Relaxed structures from a DFT study of SiH3(NiPr2) adsorbed on Ru(0001), with a quarter layer of O in hcp hollows (2×2)

They can include metastable forms and reference structures, such as a clean host or a free molecule. Learned potentials proposed many of the starting structures, and made any amorphous part.

A slab (C6H17NO4Ru64Si), relaxed in r2SCAN+rVV10 with the first 32 atoms held:
93
Lattice="10.788 0 0 -5.394 9.3427 0 0 0 28" pbc="T T F"
Ru 0 1.557 5
Ru 2.697 1.557 5
Ru 5.394 1.557 5
Ru 8.091 1.557 5
Ru -1.349 3.893 5
Ru 1.349 3.893 5
Ru 4.045 3.893 5
Ru 6.743 3.893 5
Ru -2.697 6.229 5
Ru 0 6.229 5
Ru 2.697 6.229 5
Ru 5.394 6.229 5
Ru -4.045 8.564 5
Ru -1.349 8.564 5
Ru 1.349 8.564 5
Ru 4.045 8.564 5
Ru 1.349 0.779 7.126
Ru 4.045 0.779 7.126
Ru 6.743 0.779 7.126
Ru 9.44 0.779 7.126
Ru 0 3.114 7.126
Ru 2.697 3.114 7.126
Ru 5.394 3.114 7.126
Ru 8.091 3.114 7.126
Ru -1.349 5.45 7.126
Ru 1.349 5.45 7.126
Ru 4.045 5.45 7.126
Ru 6.743 5.45 7.126
Ru -2.697 7.786 7.126
Ru 0 7.786 7.126
Ru 2.697 7.786 7.126
Ru 5.394 7.786 7.126
Ru 0.009 1.555 9.218
Ru 5.399 1.554 9.214
Ru -2.69 6.225 9.215
Ru 2.704 6.222 9.213
Ru 2.698 1.528 9.267
Ru 8.095 1.528 9.269
Ru -1.32 3.903 9.273
Ru 1.32 3.904 9.267
Ru 4.074 3.904 9.266
Ru 6.718 3.906 9.27
Ru 0.004 6.2 9.273
Ru 5.398 6.201 9.274
Ru -4.017 8.575 9.274
Ru -1.373 8.576 9.269
Ru 1.376 8.576 9.269
Ru 4.021 8.578 9.267
Ru 2.703 3.12 11.322
Ru 8.092 3.115 11.266
Ru 0.001 7.787 11.266
Ru 5.395 7.787 11.265
Ru 1.426 0.723 11.362
Ru 3.976 0.725 11.35
Ru 6.828 0.729 11.36
Ru 9.36 0.734 11.36
Ru -0.009 3.2 11.361
Ru 5.41 3.203 11.354
Ru -1.263 5.403 11.365
Ru 1.268 5.413 11.355
Ru 4.138 5.415 11.358
Ru 6.67 5.409 11.363
Ru -2.695 7.874 11.363
Ru 2.696 7.878 11.357
O -0.009 1.549 12.5
O 5.404 1.547 12.493
O -2.69 6.226 12.499
O 2.701 6.237 12.485
H 3.13 3.425 12.967
H 2.288 1.294 14.099
Si 2.383 2.762 14.234
H 5.832 3.65 14.245
H 1.101 3.466 14.426
H 4.629 1.548 14.817
H 2.505 5.685 14.891
H 4.266 5.659 14.859
H 6.83 2.5 15.139
C 5.959 3.155 15.211
N 3.474 3.127 15.49
C 3.397 5.615 15.518
C 4.72 2.338 15.571
H 6.175 3.92 15.961
H 3.413 6.491 16.172
C 3.39 4.33 16.338
H 1.251 4.286 16.695
C 4.861 1.665 16.933
H 5.758 1.043 16.953
H 4.288 4.325 16.962
H 3.995 1.034 17.142
C 2.182 4.265 17.267
H 4.951 2.401 17.735
H 2.198 3.349 17.859
H 2.175 5.121 17.945

A slab (C6H17NO4Ru64Si), relaxed in r2SCAN+rVV10 with the first 32 atoms held:
93
Lattice="10.788 0 0 -5.394 9.3427 0 0 0 28" pbc="T T F"
Ru 0 1.557 5
Ru 2.697 1.557 5
Ru 5.394 1.557 5
Ru 8.091 1.557 5
Ru -1.349 3.893 5
Ru 1.349 3.893 5
Ru 4.045 3.893 5
Ru 6.743 3.893 5
Ru -2.697 6.229 5
Ru 0 6.229 5
Ru 2.697 6.229 5
Ru 5.394 6.229 5
Ru -4.045 8.564 5
Ru -1.349 8.564 5
Ru 1.349 8.564 5
Ru 4.045 8.564 5
Ru 1.349 0.779 7.126
Ru 4.045 0.779 7.126
Ru 6.743 0.779 7.126
Ru 9.44 0.779 7.126
Ru 0 3.114 7.126
Ru 2.697 3.114 7.126
Ru 5.394 3.114 7.126
Ru 8.091 3.114 7.126
Ru -1.349 5.45 7.126
Ru 1.349 5.45 7.126
Ru 4.045 5.45 7.126
Ru 6.743 5.45 7.126
Ru -2.697 7.786 7.126
Ru 0 7.786 7.126
Ru 2.697 7.786 7.126
Ru 5.394 7.786 7.126
Ru 0.005 1.555 9.214
Ru 5.403 1.555 9.213
Ru -2.69 6.223 9.218
Ru 2.704 6.225 9.215
Ru 2.701 1.529 9.269
Ru 8.096 1.527 9.266
Ru -1.322 3.907 9.266
Ru 1.326 3.909 9.268
Ru 4.073 3.904 9.274
Ru 6.719 3.912 9.267
Ru 0.005 6.199 9.273
Ru 5.399 6.199 9.273
Ru -4.018 8.576 9.268
Ru -1.373 8.579 9.266
Ru 1.375 8.575 9.274
Ru 4.022 8.579 9.271
Ru 2.696 3.114 11.266
Ru 8.089 3.108 11.323
Ru 0.012 3.202 11.35
Ru -0.001 7.785 11.265
Ru 5.394 7.785 11.266
Ru 1.435 0.73 11.36
Ru 3.965 0.734 11.357
Ru 6.82 0.717 11.359
Ru 9.371 0.722 11.355
Ru 5.386 3.203 11.355
Ru -1.261 5.411 11.361
Ru 1.273 5.404 11.363
Ru 4.129 5.4 11.365
Ru 6.664 5.416 11.36
Ru -2.698 7.878 11.359
Ru 2.697 7.87 11.363
O 5.388 1.55 12.486
O 0.014 1.555 12.493
O -2.694 6.244 12.499
O 2.703 6.224 12.499
H 8.028 2.602 12.971
H -1.292 4.393 14.069
Si 8.258 3.602 14.217
H 9.153 0.166 14.25
H 7.023 4.385 14.409
H -0.374 2.239 14.81
H 6.617 0.589 14.87
H 5.76 2.128 14.908
H 5.252 9.195 15.141
C 9.652 0.299 15.214
C 6.249 1.375 15.531
N 8.475 2.487 15.486
C -1.02 1.78 15.568
H 3.696 9.085 15.969
H 5.49 0.947 16.19
C 7.384 1.989 16.343
H 6.416 3.895 16.709
H 0.619 1.508 16.948
C -0.361 1.989 16.928
H 7.819 1.2 16.962
H -0.23 3.053 17.132
C 6.876 3.084 17.277
H 9.829 1.555 17.732
H 7.695 3.501 17.865
H 6.123 2.686 17.96

A slab (C6H17NO4Ru64Si), relaxed in r2SCAN+rVV10 with the first 32 atoms held:
93
Lattice="10.788 0 0 -5.394 9.3427 0 0 0 28" pbc="T T F"
Ru 0 1.557 5
Ru 2.697 1.557 5
Ru 5.394 1.557 5
Ru 8.091 1.557 5
Ru -1.349 3.893 5
Ru 1.349 3.893 5
Ru 4.045 3.893 5
Ru 6.743 3.893 5
Ru -2.697 6.229 5
Ru 0 6.229 5
Ru 2.697 6.229 5
Ru 5.394 6.229 5
Ru -4.045 8.564 5
Ru -1.349 8.564 5
Ru 1.349 8.564 5
Ru 4.045 8.564 5
Ru 1.349 0.779 7.126
Ru 4.045 0.779 7.126
Ru 6.743 0.779 7.126
Ru 9.44 0.779 7.126
Ru 0 3.114 7.126
Ru 2.697 3.114 7.126
Ru 5.394 3.114 7.126
Ru 8.091 3.114 7.126
Ru -1.349 5.45 7.126
Ru 1.349 5.45 7.126
Ru 4.045 5.45 7.126
Ru 6.743 5.45 7.126
Ru -2.697 7.786 7.126
Ru 0 7.786 7.126
Ru 2.697 7.786 7.126
Ru 5.394 7.786 7.126
Ru 0.009 1.555 9.214
Ru 5.399 1.555 9.215
Ru -2.69 6.225 9.217
Ru 2.704 6.223 9.214
Ru 2.702 1.525 9.264
Ru 8.096 1.529 9.267
Ru -1.319 3.905 9.274
Ru 1.322 3.906 9.269
Ru 4.076 3.901 9.269
Ru 6.718 3.907 9.268
Ru 0.006 6.201 9.275
Ru 5.399 6.202 9.272
Ru -4.018 8.576 9.274
Ru -1.373 8.58 9.272
Ru 1.376 8.575 9.268
Ru 4.022 8.578 9.265
Ru 2.693 3.125 11.319
Ru 8.09 3.116 11.264
Ru 0 7.789 11.267
Ru 5.395 7.788 11.264
Ru 1.425 0.726 11.361
Ru 3.975 0.729 11.361
Ru 6.833 0.73 11.356
Ru 9.362 0.734 11.356
Ru -0.013 3.201 11.36
Ru 5.41 3.204 11.356
Ru -1.265 5.404 11.366
Ru 1.267 5.417 11.359
Ru 4.136 5.411 11.354
Ru 6.67 5.408 11.36
Ru -2.698 7.875 11.365
Ru 2.697 7.878 11.356
O -0.01 1.548 12.495
O 5.427 1.556 12.489
O -2.692 6.228 12.503
O 2.707 6.24 12.491
H 2.631 3.576 12.978
H 3.531 1.43 14.097
H 4.684 5.692 14.163
Si 2.7 2.635 14.268
H 5.221 3.265 14.525
H 1.288 2.355 14.583
H 6.298 5.406 14.822
H 2.199 6.06 14.873
H 0.916 4.859 15.04
C 5.23 5.332 15.038
N 3.402 3.667 15.422
C 4.86 3.885 15.357
C 1.664 5.439 15.592
H 5.013 6.001 15.874
C 2.62 4.515 16.341
H 1.127 6.086 16.289
H 6.629 3.526 16.548
C 5.548 3.397 16.628
H 5.335 2.341 16.8
H 1.131 3.043 16.909
H 3.345 5.139 16.87
C 1.889 3.671 17.382
H 5.208 3.963 17.498
H 2.587 3.023 17.914
H 1.385 4.313 18.108

A slab (C6H17NO4Ru64Si), relaxed in r2SCAN+rVV10 with the first 32 atoms held:
93
Lattice="10.788 0 0 -5.394 9.3427 0 0 0 28" pbc="T T F"
Ru 0 1.557 5
Ru 2.697 1.557 5
Ru 5.394 1.557 5
Ru 8.091 1.557 5
Ru -1.349 3.893 5
Ru 1.349 3.893 5
Ru 4.045 3.893 5
Ru 6.743 3.893 5
Ru -2.697 6.229 5
Ru 0 6.229 5
Ru 2.697 6.229 5
Ru 5.394 6.229 5
Ru -4.045 8.564 5
Ru -1.349 8.564 5
Ru 1.349 8.564 5
Ru 4.045 8.564 5
Ru 1.349 0.779 7.126
Ru 4.045 0.779 7.126
Ru 6.743 0.779 7.126
Ru 9.44 0.779 7.126
Ru 0 3.114 7.126
Ru 2.697 3.114 7.126
Ru 5.394 3.114 7.126
Ru 8.091 3.114 7.126
Ru -1.349 5.45 7.126
Ru 1.349 5.45 7.126
Ru 4.045 5.45 7.126
Ru 6.743 5.45 7.126
Ru -2.697 7.786 7.126
Ru 0 7.786 7.126
Ru 2.697 7.786 7.126
Ru 5.394 7.786 7.126
Ru 0.007 1.553 9.216
Ru 5.401 1.553 9.215
Ru -2.69 6.226 9.215
Ru 2.704 6.225 9.216
Ru 2.703 1.529 9.27
Ru 8.096 1.527 9.273
Ru -1.321 3.901 9.27
Ru 1.323 3.908 9.267
Ru 4.075 3.905 9.271
Ru 6.718 3.908 9.268
Ru 0.007 6.201 9.269
Ru 5.4 6.2 9.271
Ru -4.019 8.574 9.272
Ru -1.374 8.58 9.266
Ru 1.374 8.573 9.275
Ru 4.02 8.579 9.272
Ru 2.697 3.116 11.264
Ru 8.089 3.115 11.266
Ru -0.014 7.786 11.298
Ru 5.394 7.785 11.27
Ru 1.431 0.733 11.36
Ru 3.97 0.744 11.353
Ru 6.829 0.734 11.36
Ru 9.361 0.735 11.365
Ru -0.001 3.204 11.361
Ru 5.395 3.206 11.363
Ru -1.266 5.393 11.351
Ru 1.279 5.401 11.354
Ru 4.132 5.401 11.365
Ru 6.668 5.407 11.364
Ru -2.703 7.877 11.354
Ru 2.701 7.873 11.361
O 0 1.558 12.495
O 5.405 1.561 12.5
O -2.679 6.226 12.496
O 2.708 6.224 12.5
H -0.346 7.788 13.261
H 1.919 0.345 13.944
H -0.841 5.537 14.214
H 0.892 5.877 14.225
H 1.803 8.006 14.286
H 4.365 0.71 14.384
C -0.297 7.644 14.445
H -4.075 7.348 14.5
H 6.297 0.134 14.644
C -0.067 6.157 14.662
H 2.3 1.829 14.817
C 0.96 8.409 14.849
C 2.307 0.739 14.886
N -1.519 8.127 15.009
C 3.73 0.26 15.151
Si -2.926 7.169 15.425
H -2.591 5.737 15.516
H 1.617 0.458 15.687
H -0.033 5.949 15.735
H 1.153 8.257 15.913
C 4.179 0.745 16.529
H 4.084 1.832 16.587
H 5.212 0.482 16.744
H -3.376 7.629 16.766
H 3.545 0.308 17.304

A slab (C6H17NO4Ru64Si), relaxed in r2SCAN+rVV10 with the first 32 atoms held:
93
Lattice="10.788 0 0 -5.394 9.3427 0 0 0 28" pbc="T T F"
Ru 0 1.557 5
Ru 2.697 1.557 5
Ru 5.394 1.557 5
Ru 8.091 1.557 5
Ru -1.349 3.893 5
Ru 1.349 3.893 5
Ru 4.045 3.893 5
Ru 6.743 3.893 5
Ru -2.697 6.229 5
Ru 0 6.229 5
Ru 2.697 6.229 5
Ru 5.394 6.229 5
Ru -4.045 8.564 5
Ru -1.349 8.564 5
Ru 1.349 8.564 5
Ru 4.045 8.564 5
Ru 1.349 0.779 7.126
Ru 4.045 0.779 7.126
Ru 6.743 0.779 7.126
Ru 9.44 0.779 7.126
Ru 0 3.114 7.126
Ru 2.697 3.114 7.126
Ru 5.394 3.114 7.126
Ru 8.091 3.114 7.126
Ru -1.349 5.45 7.126
Ru 1.349 5.45 7.126
Ru 4.045 5.45 7.126
Ru 6.743 5.45 7.126
Ru -2.697 7.786 7.126
Ru 0 7.786 7.126
Ru 2.697 7.786 7.126
Ru 5.394 7.786 7.126
Ru 0 1.553 9.223
Ru 5.41 1.56 9.225
Ru 1.339 3.89 9.237
Ru 4.067 3.878 9.229
Ru 6.711 3.909 9.248
Ru -2.695 6.216 9.229
Ru 0.001 6.214 9.241
Ru 2.691 6.228 9.238
Ru 5.416 6.211 9.239
Ru 2.699 1.531 9.281
Ru 8.097 1.525 9.256
Ru -1.314 3.906 9.25
Ru -4.024 8.573 9.287
Ru -1.364 8.572 9.276
Ru 1.358 8.578 9.25
Ru 4.034 8.578 9.253
Ru 8.104 3.123 11.246
Ru 6.822 0.743 11.348
Ru 9.374 0.755 11.344
Ru 2.72 3.127 11.286
Ru 5.411 3.179 11.339
Ru 6.705 5.398 11.341
Ru 0.023 7.789 11.283
Ru 2.702 7.847 11.333
Ru 5.381 7.78 11.266
Ru 1.438 0.727 11.375
Ru 3.974 0.733 11.364
Ru -0.037 3.155 11.372
Ru -1.298 5.393 11.375
Ru 1.329 5.439 11.421
Ru 4.122 5.418 11.35
Ru -2.692 7.88 11.372
H 1.328 3.936 12.373
H 0.123 6.233 12.445
O -0.003 1.496 12.517
O 5.404 1.553 12.499
O -2.724 6.241 12.509
H 4.546 5.478 12.953
Si 2.807 6.031 13.27
O 2.828 7.639 13.401
H 3.093 3.439 13.649
H 0.812 3.221 14.625
C 2.924 3.712 14.714
N 2.706 5.165 14.728
H 1.866 1.859 15.014
H 5.06 3.845 15.034
C 1.705 2.926 15.179
H 0.991 7.282 15.227
H 4.372 2.246 15.357
C 4.198 3.32 15.451
H 0.216 5.737 15.625
H 3.499 7.61 15.764
C 0.975 6.455 15.942
C 2.35 5.795 16.015
H 1.516 3.073 16.245
H 4.125 3.563 16.514
H 4.399 6.286 16.523
C 3.427 6.778 16.466
H 2.301 4.985 16.747
H 0.691 6.856 16.916
H 3.183 7.179 17.452

A slab (C6H17NO4Ru64Si), relaxed in rev-vdW-DF2 with the first 32 atoms held:
93
Lattice="10.8452 0 0 -5.4226 9.3922 0 0 0 28.1484" pbc="T T F"
Ru 0 1.565 5.027
Ru 2.711 1.565 5.027
Ru 5.423 1.565 5.027
Ru 8.134 1.565 5.027
Ru -1.356 3.914 5.027
Ru 1.356 3.914 5.027
Ru 4.066 3.914 5.027
Ru 6.779 3.914 5.027
Ru -2.711 6.262 5.027
Ru 0 6.262 5.027
Ru 2.711 6.262 5.027
Ru 5.423 6.262 5.027
Ru -4.066 8.609 5.027
Ru -1.356 8.609 5.027
Ru 1.356 8.609 5.027
Ru 4.066 8.609 5.027
Ru 1.356 0.783 7.164
Ru 4.066 0.783 7.164
Ru 6.779 0.783 7.164
Ru 9.49 0.783 7.164
Ru 0 3.131 7.164
Ru 2.711 3.131 7.164
Ru 5.423 3.131 7.164
Ru 8.134 3.131 7.164
Ru -1.356 5.479 7.164
Ru 1.356 5.479 7.164
Ru 4.066 5.479 7.164
Ru 6.779 5.479 7.164
Ru -2.711 7.827 7.164
Ru 0 7.827 7.164
Ru 2.711 7.827 7.164
Ru 5.423 7.827 7.164
Ru 2.712 1.537 9.313
Ru 8.137 1.539 9.316
Ru 0.008 1.563 9.268
Ru 5.428 1.562 9.264
Ru -1.33 3.924 9.32
Ru 1.328 3.925 9.313
Ru 4.094 3.925 9.314
Ru 6.755 3.926 9.317
Ru 0.003 6.235 9.32
Ru 5.425 6.236 9.321
Ru -2.705 6.258 9.266
Ru 2.717 6.257 9.264
Ru -4.041 8.62 9.32
Ru -1.379 8.621 9.316
Ru 1.381 8.621 9.317
Ru 4.044 8.623 9.314
Ru 8.134 3.131 11.328
Ru 0 7.829 11.328
Ru 5.423 7.829 11.328
Ru 1.431 0.728 11.419
Ru 3.998 0.732 11.41
Ru 6.862 0.735 11.422
Ru 9.413 0.741 11.421
Ru 2.716 3.136 11.376
Ru -0.011 3.214 11.419
Ru 5.436 3.216 11.414
Ru -1.273 5.433 11.424
Ru 1.277 5.444 11.414
Ru 4.157 5.444 11.417
Ru 6.706 5.439 11.422
Ru -2.711 7.913 11.423
Ru 2.709 7.917 11.418
O -0.004 1.56 12.569
O 5.429 1.558 12.563
O -2.705 6.259 12.567
O 2.715 6.268 12.554
H 3.098 3.419 13.061
H 2.322 1.315 14.236
Si 2.391 2.791 14.37
H 5.88 3.726 14.383
H 1.096 3.488 14.552
H 4.668 1.615 14.929
H 4.316 5.735 15.011
H 2.54 5.767 15
H 6.875 2.574 15.303
C 5.992 3.229 15.359
N 3.495 3.188 15.617
C 4.749 2.401 15.7
C 3.424 5.688 15.652
H 6.195 4 16.118
H 3.428 6.566 16.317
C 3.395 4.394 16.468
H 1.236 4.367 16.79
H 5.779 1.074 17.076
C 4.878 1.706 17.058
H 4.286 4.384 17.116
H 4.003 1.07 17.254
C 2.165 4.332 17.379
H 4.967 2.434 17.879
H 2.162 3.405 17.97
H 2.156 5.188 18.07

A slab (C6H17NO4Ru64Si), relaxed in vdW-DF2 with the first 32 atoms held:
93
Lattice="11.1785 0 0 -5.5893 9.6809 0 0 0 29.0136" pbc="T T F"
Ru 0 1.613 5.181
Ru 2.795 1.613 5.181
Ru 5.589 1.613 5.181
Ru 8.384 1.613 5.181
Ru -1.398 4.034 5.181
Ru 1.398 4.034 5.181
Ru 4.191 4.034 5.181
Ru 6.987 4.034 5.181
Ru -2.795 6.455 5.181
Ru 0 6.455 5.181
Ru 2.795 6.455 5.181
Ru 5.589 6.455 5.181
Ru -4.191 8.874 5.181
Ru -1.398 8.874 5.181
Ru 1.398 8.874 5.181
Ru 4.191 8.874 5.181
Ru 1.398 0.807 7.384
Ru 4.191 0.807 7.384
Ru 6.987 0.807 7.384
Ru 9.782 0.807 7.384
Ru 0 3.227 7.384
Ru 2.795 3.227 7.384
Ru 5.589 3.227 7.384
Ru 8.384 3.227 7.384
Ru -1.398 5.647 7.384
Ru 1.398 5.647 7.384
Ru 4.191 5.647 7.384
Ru 6.987 5.647 7.384
Ru -2.795 8.068 7.384
Ru 0 8.068 7.384
Ru 2.795 8.068 7.384
Ru 5.589 8.068 7.384
Ru 0.006 1.611 9.543
Ru 5.595 1.61 9.541
Ru -2.789 6.451 9.542
Ru 2.8 6.45 9.541
Ru 2.798 1.58 9.607
Ru 8.388 1.58 9.608
Ru -1.366 4.047 9.61
Ru 4.223 4.048 9.607
Ru 6.958 4.049 9.604
Ru 1.367 4.05 9.605
Ru 0.004 6.421 9.61
Ru 5.592 6.422 9.609
Ru -4.161 8.887 9.609
Ru -1.426 8.89 9.604
Ru 1.429 8.888 9.608
Ru 4.164 8.892 9.605
Ru 2.797 3.231 11.708
Ru 8.383 3.227 11.668
Ru 0 8.069 11.668
Ru 5.588 8.069 11.668
Ru 1.488 0.74 11.771
Ru 4.109 0.744 11.766
Ru 7.084 0.75 11.781
Ru 9.693 0.758 11.782
Ru -0.012 3.328 11.771
Ru 5.601 3.328 11.766
Ru -1.303 5.592 11.781
Ru 1.302 5.607 11.769
Ru 4.297 5.602 11.771
Ru 6.9 5.599 11.777
Ru -2.796 8.166 11.779
Ru 2.793 8.172 11.778
O 0.013 1.613 12.913
O 5.589 1.606 12.907
O -2.79 6.449 12.912
O 2.797 6.451 12.9
H 2.928 3.331 13.573
H 6.223 3.719 14.786
H 2.411 1.477 15.002
Si 2.575 2.94 15.045
H 1.336 3.686 15.322
H 4.783 5.842 15.309
H 4.895 1.701 15.441
H 3.027 5.995 15.4
H 7.169 2.507 15.657
C 6.353 3.228 15.752
C 3.938 5.896 15.998
N 3.839 3.37 16.125
C 5.061 2.494 16.177
H 6.656 3.982 16.484
H 4.044 6.803 16.6
C 3.882 4.651 16.909
H 1.755 4.822 17.416
H 4.809 4.619 17.485
H 6.064 1.148 17.563
C 5.208 1.827 17.562
H 4.312 1.255 17.811
C 2.719 4.739 17.922
H 5.37 2.57 18.348
H 2.697 3.856 18.563
H 2.841 5.623 18.554

A slab (C6H17NO4Ru64Si), relaxed in rev-vdW-DF2 with the first 32 atoms held:
93
Lattice="10.8452 0 0 -5.4226 9.3922 0 0 0 28.1484" pbc="T T F"
Ru 0 1.565 5.027
Ru 2.711 1.565 5.027
Ru 5.423 1.565 5.027
Ru 8.134 1.565 5.027
Ru -1.356 3.914 5.027
Ru 1.356 3.914 5.027
Ru 4.066 3.914 5.027
Ru 6.779 3.914 5.027
Ru -2.711 6.262 5.027
Ru 0 6.262 5.027
Ru 2.711 6.262 5.027
Ru 5.423 6.262 5.027
Ru -4.066 8.609 5.027
Ru -1.356 8.609 5.027
Ru 1.356 8.609 5.027
Ru 4.066 8.609 5.027
Ru 1.356 0.783 7.164
Ru 4.066 0.783 7.164
Ru 6.779 0.783 7.164
Ru 9.49 0.783 7.164
Ru 0 3.131 7.164
Ru 2.711 3.131 7.164
Ru 5.423 3.131 7.164
Ru 8.134 3.131 7.164
Ru -1.356 5.479 7.164
Ru 1.356 5.479 7.164
Ru 4.066 5.479 7.164
Ru 6.779 5.479 7.164
Ru -2.711 7.827 7.164
Ru 0 7.827 7.164
Ru 2.711 7.827 7.164
Ru 5.423 7.827 7.164
Ru 2.713 1.541 9.328
Ru 8.139 1.536 9.304
Ru 0 1.561 9.271
Ru 5.437 1.568 9.273
Ru -1.325 3.925 9.298
Ru 1.348 3.91 9.285
Ru 4.085 3.898 9.276
Ru 6.75 3.928 9.296
Ru 0.001 6.248 9.29
Ru 5.443 6.246 9.287
Ru -2.709 6.25 9.278
Ru 2.705 6.261 9.287
Ru -4.049 8.617 9.334
Ru -1.37 8.617 9.324
Ru 1.363 8.623 9.299
Ru 4.057 8.622 9.301
Ru 2.734 3.143 11.348
Ru 8.146 3.139 11.31
Ru 0.022 7.831 11.346
Ru 5.409 7.822 11.33
Ru 1.443 0.731 11.434
Ru 3.997 0.738 11.425
Ru 6.857 0.748 11.409
Ru 9.426 0.762 11.405
Ru -0.038 3.169 11.43
Ru 5.439 3.192 11.398
Ru -1.307 5.422 11.434
Ru 4.141 5.445 11.405
Ru 6.741 5.428 11.402
Ru -2.707 7.919 11.431
Ru 2.716 7.888 11.391
Ru 1.339 5.468 11.476
H 1.338 3.95 12.44
H 0.119 6.277 12.506
O -0.001 1.504 12.586
O 5.431 1.56 12.567
O -2.738 6.274 12.576
H 4.602 5.502 13.01
Si 2.826 6.052 13.339
O 2.844 7.676 13.462
H 3.087 3.455 13.742
H 0.819 3.264 14.766
C 2.946 3.742 14.816
N 2.742 5.202 14.819
H 5.102 3.863 15.092
H 1.876 1.891 15.171
C 1.724 2.971 15.318
H 1.057 7.363 15.346
H 4.406 2.257 15.427
C 4.238 3.339 15.528
H 0.275 5.818 15.784
H 3.605 7.666 15.803
C 2.431 5.859 16.111
C 1.058 6.535 16.072
H 1.55 3.143 16.391
C 3.538 6.835 16.52
H 4.19 3.581 16.602
H 4.512 6.327 16.557
H 2.394 5.053 16.862
H 0.806 6.95 17.06
H 3.326 7.254 17.516

A slab (C6H17NO4Ru64Si), relaxed in vdW-DF2 with the first 32 atoms held:
93
Lattice="11.1785 0 0 -5.5893 9.6809 0 0 0 29.0136" pbc="T T F"
Ru 0 1.613 5.181
Ru 2.795 1.613 5.181
Ru 5.589 1.613 5.181
Ru 8.384 1.613 5.181
Ru -1.398 4.034 5.181
Ru 1.398 4.034 5.181
Ru 4.191 4.034 5.181
Ru 6.987 4.034 5.181
Ru -2.795 6.455 5.181
Ru 0 6.455 5.181
Ru 2.795 6.455 5.181
Ru 5.589 6.455 5.181
Ru -4.191 8.874 5.181
Ru -1.398 8.874 5.181
Ru 1.398 8.874 5.181
Ru 4.191 8.874 5.181
Ru 1.398 0.807 7.384
Ru 4.191 0.807 7.384
Ru 6.987 0.807 7.384
Ru 9.782 0.807 7.384
Ru 0 3.227 7.384
Ru 2.795 3.227 7.384
Ru 5.589 3.227 7.384
Ru 8.384 3.227 7.384
Ru -1.398 5.647 7.384
Ru 1.398 5.647 7.384
Ru 4.191 5.647 7.384
Ru 6.987 5.647 7.384
Ru -2.795 8.068 7.384
Ru 0 8.068 7.384
Ru 2.795 8.068 7.384
Ru 5.589 8.068 7.384
Ru -0.001 1.61 9.547
Ru 5.604 1.618 9.549
Ru 2.798 1.581 9.616
Ru 8.389 1.579 9.593
Ru 1.386 4.035 9.565
Ru 4.216 4.023 9.564
Ru -1.359 4.051 9.585
Ru 6.951 4.052 9.586
Ru -2.793 6.442 9.554
Ru 0.006 6.434 9.575
Ru 5.607 6.429 9.58
Ru 2.789 6.453 9.581
Ru -4.171 8.883 9.623
Ru -1.415 8.884 9.612
Ru 1.407 8.891 9.582
Ru 4.178 8.893 9.584
Ru 8.401 3.24 11.647
Ru 2.818 3.236 11.677
Ru 0.025 8.072 11.685
Ru 2.8 8.148 11.736
Ru 5.573 8.062 11.665
Ru 1.5 0.745 11.789
Ru 4.109 0.754 11.779
Ru 7.081 0.763 11.761
Ru 9.703 0.781 11.758
Ru -0.04 3.288 11.786
Ru 5.6 3.313 11.753
Ru -1.329 5.578 11.788
Ru 4.264 5.608 11.781
Ru 6.932 5.585 11.753
Ru -2.791 8.174 11.784
Ru 1.39 5.635 11.869
H 1.415 4.042 12.772
H 0.126 6.496 12.848
O -0.001 1.554 12.922
O 5.604 1.615 12.9
O -2.826 6.462 12.911
H 4.51 5.676 13.476
Si 2.876 6.268 13.789
O 2.932 7.897 13.85
H 3.079 3.657 14.401
H 0.725 3.578 15.226
N 2.698 5.494 15.316
C 2.86 4.008 15.419
H 1.023 7.755 15.681
H 1.692 2.215 15.798
C 1.563 3.298 15.866
H 4.987 4.092 15.902
H 0.184 6.255 16.125
H 4.22 2.535 16.257
C 4.079 3.619 16.283
H 3.583 8.002 16.272
C 0.965 6.958 16.426
C 2.325 6.239 16.569
H 1.306 3.54 16.9
C 3.447 7.207 17.008
H 4.393 6.674 17.124
H 3.943 3.918 17.326
H 2.218 5.481 17.348
H 0.677 7.406 17.38
H 3.19 7.665 17.967
